Relaxed surfaces of Rb2SiZn3As4 (Ibam)

Miller indices refer to the conventional cell with roughly a = 5.7 Å, b = 11.4 Å, c = 14.6 Å. A slab's termination, or an adsorbate's site, needn't be the most stable one. Unless it was free, the lattice is the bulk crystal's, which may come from another functional.

A (001) slab (8 As, 4 Rb, 2 Si and 6 Zn atoms), relaxed in RPBE:
20
Lattice="5.9537 0 0 0 11.7679 0 0 0 23.5664" pbc="T T F"
Rb 4.655 4.324 8.517
Rb 4.276 10.208 8.517
As 4.624 1.362 10.31
As 1.668 4.48 10.266
As 4.307 7.245 10.31
As 1.308 10.363 10.266
Si 0.027 0 11.783
Zn 2.944 0 11.783
Zn 2.941 2.798 11.759
Zn 0.036 3.086 11.807
Zn 0.033 5.884 11.783
Si 2.95 5.884 11.783
Zn 0.036 8.682 11.759
Zn 2.941 8.97 11.807
As 1.308 1.404 13.3
As 4.307 4.522 13.256
As 1.668 7.288 13.3
As 4.624 10.406 13.256
Rb 4.276 1.56 15.049
Rb 4.655 7.444 15.049

A (001) slab with H added as an adsorbate (8 As, 1 H, 4 Rb, 2 Si and 6 Zn atoms), relaxed in RPBE with the first 14 atoms held:
21
Lattice="5.9537 0 0 0 11.7679 0 0 0 23.5664" pbc="T T F"
Rb 4.655 4.324 7.267
Rb 4.276 10.208 7.267
As 1.668 4.48 9.016
As 1.308 10.363 9.016
As 4.624 1.362 9.06
As 4.307 7.245 9.06
Si 0.027 0 10.533
Zn 2.944 0 10.533
Zn 2.941 2.798 10.509
Zn 0.033 5.884 10.533
Si 2.95 5.884 10.533
Zn 0.036 8.682 10.509
Zn 0.036 3.086 10.557
Zn 2.941 8.97 10.557
As 4.312 4.447 11.946
As 4.624 10.379 11.996
As 1.318 1.413 12.051
As 1.659 7.249 12.059
H 4.061 4.717 13.504
Rb 4.27 1.444 13.91
Rb 4.669 7.573 13.924

A (001) slab with H added as an adsorbate (8 As, 1 H, 4 Rb, 2 Si and 6 Zn atoms), relaxed in RPBE with the first 14 atoms held:
21
Lattice="5.9537 0 0 0 11.7679 0 0 0 23.5664" pbc="T T F"
Rb 4.655 4.324 7.267
Rb 4.276 10.208 7.267
As 1.668 4.48 9.016
As 1.308 10.363 9.016
As 4.624 1.362 9.06
As 4.307 7.245 9.06
Si 0.027 0 10.533
Zn 2.944 0 10.533
Zn 2.941 2.798 10.509
Zn 0.033 5.884 10.533
Si 2.95 5.884 10.533
Zn 0.036 8.682 10.509
Zn 0.036 3.086 10.557
Zn 2.941 8.97 10.557
As 4.319 4.495 11.996
As 1.364 1.352 12.064
As 1.652 7.278 12.064
H 5.722 9.363 12.223
As 4.515 10.489 12.171
Rb 4.604 7.293 13.943
Rb 4.32 1.716 13.964

A (001) slab with H added as an adsorbate (8 As, 1 H, 4 Rb, 2 Si and 6 Zn atoms), relaxed in RPBE with the first 14 atoms held:
21
Lattice="5.9537 0 0 0 11.7679 0 0 0 23.5664" pbc="T T F"
Rb 4.655 4.324 7.267
Rb 4.276 10.208 7.267
As 1.668 4.48 9.016
As 1.308 10.363 9.016
As 4.624 1.362 9.06
As 4.307 7.245 9.06
Si 0.027 0 10.533
Zn 2.944 0 10.533
Zn 2.941 2.798 10.509
Zn 0.033 5.884 10.533
Si 2.95 5.884 10.533
Zn 0.036 8.682 10.509
Zn 0.036 3.086 10.557
Zn 2.941 8.97 10.557
As 1.329 1.418 12.025
As 4.308 4.475 11.996
As 1.653 7.276 12.048
As 4.61 10.425 12.01
H 1.217 0.814 13.508
Rb 4.646 7.435 13.844
Rb 4.25 1.568 14.025

A (001) slab with H added as an adsorbate (8 As, 1 H, 4 Rb, 2 Si and 6 Zn atoms), relaxed in RPBE with the first 14 atoms held:
21
Lattice="5.9537 0 0 0 11.7679 0 0 0 23.5664" pbc="T T F"
Rb 4.655 4.324 7.267
Rb 4.276 10.208 7.267
As 1.668 4.48 9.016
As 1.308 10.363 9.016
As 4.624 1.362 9.06
As 4.307 7.245 9.06
Si 0.027 0 10.533
Zn 2.944 0 10.533
Zn 2.941 2.798 10.509
Zn 0.033 5.884 10.533
Si 2.95 5.884 10.533
Zn 0.036 8.682 10.509
Zn 0.036 3.086 10.557
Zn 2.941 8.97 10.557
As 4.311 4.475 12.015
As 1.645 7.279 12.049
As 4.579 10.425 12.015
As 1.442 1.198 12.247
H 0.446 2.509 12.233
Rb 4.639 7.435 13.853
Rb 4.333 1.553 14.046

A (001) slab with H added as an adsorbate (8 As, 1 H, 4 Rb, 2 Si and 6 Zn atoms, net moment 0.2 μB), relaxed in RPBE with the first 14 atoms held:
21
Lattice="5.9537 0 0 0 11.7679 0 0 0 23.5664" pbc="T T F"
Rb 4.655 4.324 7.267
Rb 4.276 10.208 7.267
As 1.668 4.48 9.016
As 1.308 10.363 9.016
As 4.624 1.362 9.06
As 4.307 7.245 9.06
Si 0.027 0 10.533
Zn 2.944 0 10.533
Zn 2.941 2.798 10.509
Zn 0.033 5.884 10.533
Si 2.95 5.884 10.533
Zn 0.036 8.682 10.509
Zn 0.036 3.086 10.557
Zn 2.941 8.97 10.557
As 1.323 1.388 12.042
As 4.29 4.479 11.997
As 4.639 10.372 12.007
As 1.647 7.278 12.052
Rb 4.64 7.15 14.336
Rb 1.805 10.671 14.645
H 3.868 9.29 15.761
